Relaxed structures: C2/m Ni3Sn4(100) on F-43m GaP(110)

1 cell of Ni3Sn4(100) on 1 of GaP(110), with [010] along [1-10]; the film is strained by +4.5% and −4.9% in the plane and +0.5% along its normal. The learned potential PET-MAD placed the film on the substrate, for up to three pairs of terminations. DFT then relaxed up to 6 Å on each side of the interface, with the rest of the substrate held and the rest of the film rigid, and the same atoms of each slab alone.

The strained slab of C2/m Ni3Sn4(100) alone (6 Ni and 8 Sn atoms), relaxed in r2SCAN+rVV10:
14
Lattice="3.8427 0 0 0 5.4344 0 0 0 24" pbc="T T F"
Ni 0.193 3.411 6.685
Sn 2.114 2.021 7.292
Sn 0.193 5.212 8.309
Ni 0.194 2.524 9.152
Ni 2.115 0.907 9.693
Sn 2.115 3.76 10.29
Sn 0.194 1.311 11.463
Ni 2.116 5.267 12.313
Sn 0.195 3.803 13.184
Sn 2.116 1.308 14.365
Ni 2.115 4.157 14.875
Ni 0.195 2.528 15.506
Sn 0.194 5.33 16.398
Sn 2.115 2.991 17.279

The interface (10 Ga, 6 Ni, 10 P and 8 Sn atoms), relaxed in r2SCAN+rVV10:
34
Lattice="3.8427 0 0 0 5.4344 0 0 0 43.2" pbc="T T F"
P 3.837 1.202 6.735
Ga 1.916 2.338 7.335
Ga 3.842 0.001 8.784
P 1.919 4.078 8.87
P 3.842 1.336 10.761
Ga 1.922 2.704 10.799
Ga 0 0 12.697
P 1.921 4.076 12.697
P 0 1.359 14.619
Ga 1.921 2.717 14.619
Ga 0 0 16.54
P 1.921 4.076 16.54
P 0 1.359 18.461
Ga 1.921 2.717 18.461
Ga 0 5.406 20.34
P 1.922 4.05 20.426
P 0 1.34 22.23
Ga 1.922 2.702 22.399
Ga 0.001 5.34 24.055
P 1.922 4 24.43
Sn 0.002 1.705 25.982
Ni 1.923 3.223 26.551
Sn 0.002 4.692 27.602
Sn 1.923 1.727 28.664
Ni 1.923 4.394 29.271
Ni 0.002 0.541 30.034
Sn 0.002 3.225 30.567
Sn 1.923 0.199 31.785
Ni 0.002 1.684 32.586
Sn 1.924 3.17 33.415
Sn 0.004 0.301 34.751
Ni 0.002 2.926 35.099
Ni 1.925 4.45 35.716
Sn 1.925 1.879 36.595

The strained slab of C2/m Ni3Sn4(100) alone (6 Ni and 8 Sn atoms), relaxed in r2SCAN+rVV10:
14
Lattice="3.8427 0 0 0 5.4344 0 0 0 24" pbc="T T F"
Sn 0.003 1.815 6.699
Ni 1.925 3.167 7.59
Sn 0.003 4.744 8.226
Sn 1.925 1.621 9.479
Ni 1.925 4.365 9.98
Ni 0.004 0.456 10.789
Sn 0.004 3.19 11.293
Sn 1.925 0.16 12.509
Ni 0.004 1.645 13.31
Sn 1.926 3.131 14.139
Sn 0.006 0.262 15.475
Ni 0.004 2.887 15.822
Ni 1.927 4.411 16.439
Sn 1.927 1.84 17.319

The interface (10 Ga, 6 Ni, 10 P and 8 Sn atoms), relaxed in r2SCAN+rVV10:
34
Lattice="3.8427 0 0 0 5.4344 0 0 0 43.2" pbc="T T F"
P 3.837 1.202 6.916
Ga 1.916 2.338 7.516
Ga 3.842 0.001 8.965
P 1.919 4.078 9.051
P 3.842 1.336 10.942
Ga 1.922 2.704 10.98
Ga 0 0 12.878
P 1.921 4.076 12.878
P 0 1.359 14.8
Ga 1.921 2.717 14.8
Ga 0 0 16.721
P 1.921 4.076 16.721
P 0 1.359 18.642
Ga 1.921 2.717 18.642
P 1.921 4.09 20.523
Ga 3.842 0.008 20.6
Ga 1.921 2.675 22.368
P 3.842 1.332 22.576
P 1.92 4.134 24.203
Ga 3.841 0.096 24.681
Sn 1.918 2.32 25.95
Ni 1.918 5.05 26.344
Ni 3.84 1.144 27.05
Sn 3.84 3.868 27.706
Sn 1.918 0.821 28.892
Ni 3.84 2.336 29.704
Sn 1.918 3.847 30.565
Sn 3.84 0.823 31.735
Ni 3.839 3.513 32.308
Ni 1.919 5.087 33.018
Sn 1.917 2.361 33.596
Sn 3.841 4.662 34.84
Ni 1.917 0.778 35.44
Sn 3.838 2.103 36.376

The strained slab of C2/m Ni3Sn4(100) alone (6 Ni and 8 Sn atoms), relaxed in r2SCAN+rVV10:
14
Lattice="3.8427 0 0 0 5.4344 0 0 0 24" pbc="T T F"
Sn 1.919 2.094 6.739
Ni 1.919 4.968 7.545
Ni 3.84 1.054 8.174
Sn 3.84 3.703 8.531
Sn 1.918 0.788 9.857
Ni 3.84 2.28 10.678
Sn 1.918 3.765 11.488
Sn 3.839 0.744 12.675
Ni 3.839 3.434 13.248
Ni 1.919 5.008 13.958
Sn 1.917 2.282 14.536
Sn 3.84 4.582 15.78
Ni 1.917 0.699 16.38
Sn 3.838 2.024 17.316
